Relaxed structures: Fm-3m Pt(100) on P212121 BeO2H2(001)

5 cells of Pt(100) on 2 of BeO2H2(001), with [031] along [110]; the film is strained by +3.7% and +0.7% in the plane and −3.7% along its normal. The learned potential PET-MAD placed the film on the substrate, for up to three pairs of terminations. DFT then relaxed up to 6 Å on each side of the interface, with the rest of the substrate held and the rest of the film rigid, and the same atoms of each slab alone.

The interface (Be20H40O40Pt30), relaxed in r2SCAN+rVV10:
130
Lattice="4.4319 4.5644 0 -4.4319 4.5644 0 0 0 43.2" pbc="T T F"
H -0.778 2.675 7.502
H -0.778 7.24 7.502
O -0.562 1.785 7.789
O -0.562 6.35 7.789
H 0.731 1.938 8.626
Be -1.663 5.698 8.587
Be 2.769 5.698 8.587
H 0.731 6.503 8.626
O -1.461 4.243 9.06
O 2.971 4.243 9.06
O 1.567 1.91 9.196
O 1.567 6.474 9.196
H -0.526 4.068 9.269
H 3.905 4.068 9.269
Be -2.363 3.239 9.973
Be 2.069 3.239 9.973
H -3.447 5.046 10.364
H 0.985 5.046 10.364
O -3.608 4.101 10.528
O 0.824 4.101 10.528
O -1.399 2.744 11.199
O -1.399 7.308 11.199
H -1.199 1.801 11.347
H -1.199 6.365 11.347
Be -0.16 3.645 11.746
Be -0.16 8.21 11.746
H 1.632 2.614 12.353
H 1.632 7.178 12.353
O -0.74 4.977 12.46
O 3.692 4.977 12.46
O 0.74 2.695 12.751
O 0.74 7.259 12.751
H -1.632 4.896 12.858
H 2.8 4.896 12.858
Be 0.158 1.366 13.463
Be 0.158 5.93 13.463
H -3.24 4.073 13.856
H 1.192 4.073 13.856
O -3.037 5.019 14.007
O 1.395 5.019 14.007
O -0.821 1.827 14.683
O -0.821 6.392 14.683
H -1.024 2.773 14.834
H -1.024 7.338 14.834
Be -2.058 5.481 15.226
Be 2.374 5.481 15.226
H 0.584 1.95 15.831
H 0.584 6.515 15.831
O -1.476 4.152 15.939
O 2.955 4.152 15.939
O 1.476 1.87 16.23
O 1.476 6.434 16.23
H -0.584 4.232 16.337
H 3.848 4.232 16.337
Be -2.374 3.199 16.942
Be 2.058 3.199 16.942
H -3.408 5.056 17.335
H 1.024 5.056 17.335
O -3.611 4.11 17.486
O 0.821 4.11 17.486
O -1.395 2.737 18.161
O -1.395 7.301 18.161
H -1.192 1.791 18.313
H -1.192 6.355 18.313
Be -0.158 3.648 18.705
Be -0.158 8.212 18.705
H 1.632 2.614 19.31
H 1.632 7.178 19.31
O -0.74 4.977 19.417
O 3.692 4.977 19.417
O 0.74 2.695 19.709
O 0.74 7.259 19.709
H -1.632 4.896 19.816
H 2.8 4.896 19.816
Be 0.151 1.363 20.411
Be 0.166 5.93 20.428
H -3.23 4.088 20.792
H 1.189 4.075 20.85
O -3.035 5.035 20.93
O 1.394 5.016 21.007
O -0.821 6.408 21.635
O -0.817 1.783 21.67
H -1.036 2.728 21.793
H -0.992 7.346 21.829
Be -2.06 5.519 22.137
Be 2.352 5.47 22.253
H 0.549 1.954 22.704
O -1.534 4.153 22.827
H 0.522 6.418 22.884
O 1.453 1.93 23.098
O 2.853 4.157 23.075
O 1.456 6.515 23.152
H -0.689 4.213 23.368
Be -2.633 3.376 23.632
H 3.686 4.272 23.594
Be 1.824 3.248 23.914
H -3.45 5.238 24.029
O 0.502 4.048 24.306
O -3.683 4.31 24.284
H 0.764 4.951 24.591
Pt -0.275 3.211 26.169
Pt -2.783 4.354 26.248
Pt 2.453 2.549 26.275
Pt 3.157 5.225 26.358
Pt 0.626 6.295 26.441
Pt 0.646 1.603 28.166
Pt -1.952 2.593 28.182
Pt 1.433 4.336 28.173
Pt -1.175 5.258 28.161
Pt -0.271 8.074 28.215
Pt 0.624 6.224 30.035
Pt 2.392 2.556 30.07
Pt -0.254 3.472 30.083
Pt -2.918 4.38 30.08
Pt 3.261 5.301 30.059
Pt 0.62 1.648 31.942
Pt -2.039 2.561 31.942
Pt 1.507 4.387 31.942
Pt -1.153 5.3 31.942
Pt -0.266 8.038 31.942
Pt 2.396 2.562 33.831
Pt -0.263 3.475 33.831
Pt -2.923 4.388 33.831
Pt 3.282 5.301 33.831
Pt 0.623 6.214 33.831
Pt 0.625 1.651 35.673
Pt -2.035 2.564 35.673
Pt 1.511 4.39 35.673
Pt -1.148 5.303 35.673
Pt -0.262 8.041 35.673

The strained slab of Fm-3m Pt(100) alone (Pt30), relaxed in r2SCAN+rVV10:
30
Lattice="4.4319 4.5644 0 -4.4319 4.5644 0 0 0 22.4" pbc="T T F"
Pt 2.38 2.556 6.525
Pt -0.279 3.469 6.525
Pt -2.938 4.382 6.525
Pt 3.267 5.295 6.525
Pt 0.608 6.207 6.525
Pt 0.605 1.64 8.367
Pt -2.054 2.553 8.367
Pt 1.492 4.379 8.367
Pt -1.167 5.292 8.367
Pt -0.281 8.03 8.367
Pt 2.375 2.552 10.255
Pt -0.284 3.465 10.255
Pt -2.943 4.377 10.255
Pt 3.262 5.29 10.255
Pt 0.603 6.203 10.255
Pt 0.603 1.638 12.145
Pt -2.056 2.551 12.145
Pt 1.489 4.377 12.145
Pt -1.17 5.29 12.145
Pt -0.283 8.028 12.145
Pt 2.378 2.553 14.033
Pt -0.281 3.465 14.033
Pt -2.94 4.378 14.033
Pt 3.265 5.291 14.033
Pt 0.606 6.204 14.033
Pt 0.607 1.641 15.875
Pt -2.052 2.554 15.875
Pt 1.494 4.38 15.875
Pt -1.165 5.293 15.875
Pt -0.279 8.032 15.875

The interface (Be20H40O40Pt30), relaxed in r2SCAN+rVV10:
130
Lattice="4.4319 4.5644 0 -4.4319 4.5644 0 0 0 43.2" pbc="T T F"
H 0.676 1.941 7.246
H 0.676 6.505 7.246
O 1.456 1.761 7.772
O 1.456 6.325 7.772
Be -2.541 2.905 8.649
Be 1.891 2.905 8.649
H -3.327 4.983 8.56
H 1.105 4.983 8.56
O -3.444 4.099 9.008
O 0.988 4.099 9.008
O -1.291 2.715 9.558
O -1.291 7.279 9.558
H -1.019 1.787 9.683
H -1.019 6.351 9.683
Be -0.088 3.678 10.119
Be -0.088 8.243 10.119
H 1.667 2.579 10.895
O -0.699 4.972 10.858
O 3.733 4.972 10.858
H 1.667 7.144 10.895
O 0.749 2.691 11.185
H -1.611 4.883 11.186
H 2.821 4.883 11.186
O 0.749 7.255 11.185
Be 0.156 1.354 11.889
Be 0.156 5.918 11.889
H -3.24 4.073 12.28
H 1.192 4.073 12.28
O -3.037 5.019 12.431
O 1.395 5.019 12.431
O -0.821 1.827 13.107
O -0.821 6.392 13.107
H -1.024 2.773 13.258
H -1.024 7.338 13.258
Be -2.058 5.481 13.65
Be 2.374 5.481 13.65
H 0.584 1.95 14.256
H 0.584 6.515 14.256
O -1.476 4.152 14.363
O 2.955 4.152 14.363
O 1.476 1.87 14.654
O 1.476 6.434 14.654
H -0.584 4.232 14.761
H 3.848 4.232 14.761
Be -2.374 3.199 15.366
Be 2.058 3.199 15.366
H -3.408 5.056 15.759
H 1.024 5.056 15.759
O -3.611 4.11 15.91
O 0.821 4.11 15.91
O -1.395 2.737 16.585
O -1.395 7.301 16.585
H -1.192 1.791 16.737
H -1.192 6.355 16.737
Be -0.158 3.648 17.129
Be -0.158 8.212 17.129
H 1.632 2.614 17.734
H 1.632 7.178 17.734
O -0.74 4.977 17.842
O 3.692 4.977 17.842
O 0.74 2.695 18.133
O 0.74 7.259 18.133
H -1.632 4.896 18.24
H 2.8 4.896 18.24
Be 0.158 1.366 18.845
Be 0.158 5.93 18.845
H -3.24 4.073 19.237
H 1.192 4.073 19.237
O -3.037 5.019 19.389
O 1.395 5.019 19.389
O -0.821 1.827 20.064
O -0.821 6.392 20.064
H -1 2.774 20.206
H -1.017 7.335 20.201
Be -2.053 5.494 20.605
Be 2.367 5.495 20.603
H 0.599 1.965 21.335
O -1.417 4.165 21.301
O 2.959 4.163 21.318
H 0.613 6.535 21.373
H -0.52 4.326 21.628
H 3.879 4.282 21.586
O 1.539 6.433 21.648
O 1.509 1.857 21.667
Be -2.19 3.128 22.349
Be 2.177 3.152 22.396
H -3.233 5.025 22.756
O -3.341 4.088 23.033
H 1.256 5.043 22.986
O 1.047 4.105 23.143
O -1.059 7.184 23.322
O -1.045 2.64 23.367
H -1.027 1.762 23.812
H -1.148 6.322 23.8
Be -0.158 8.284 23.899
Be -0.194 3.766 24.056
H -2.073 4.556 24.307
O -1.191 4.917 24.515
O 3.63 4.938 24.593
H 2.714 4.79 24.924
Pt -4.174 4.461 26.475
Pt -1.662 5.665 26.488
Pt 1.728 3.663 26.6
Pt 1.03 6.37 26.589
Pt -0.775 2.717 26.659
Pt 1.018 1.764 28.447
Pt -2.61 3.663 28.417
Pt 2.784 5.426 28.431
Pt -0.812 7.301 28.439
Pt 0.05 4.583 28.463
Pt -0.804 2.713 30.295
Pt 1.846 3.628 30.324
Pt -4.355 4.533 30.336
Pt -1.691 5.448 30.337
Pt 0.98 6.366 30.323
Pt 0.971 1.798 32.2
Pt -2.575 3.624 32.2
Pt 0.084 4.537 32.2
Pt 2.743 5.449 32.2
Pt -0.802 7.275 32.2
Pt -0.805 2.712 34.088
Pt 1.854 3.625 34.088
Pt -4.35 4.538 34.088
Pt -1.691 5.451 34.088
Pt 0.968 6.364 34.088
Pt 0.966 1.801 35.93
Pt -2.579 3.627 35.93
Pt 0.08 4.54 35.93
Pt 2.739 5.453 35.93
Pt -0.806 7.278 35.93
